Relaxed crystal structures

CaB6 (Pm-3m), relaxed in r2SCAN+rVV10:
{"group": "Pm-3m", "cell": {"a": 4.131}, "sites": [["Ca", "1a", 0, 0, 0], ["B", "6f", 0.2016, 0.5, 0.5]]}

RaB6 (Pm-3m), relaxed in r2SCAN+rVV10:
{"group": "Pm-3m", "cell": {"a": 4.312}, "sites": [["Ra", "1a", 0, 0, 0], ["B", "6f", 0.2074, 0.5, 0.5]]}
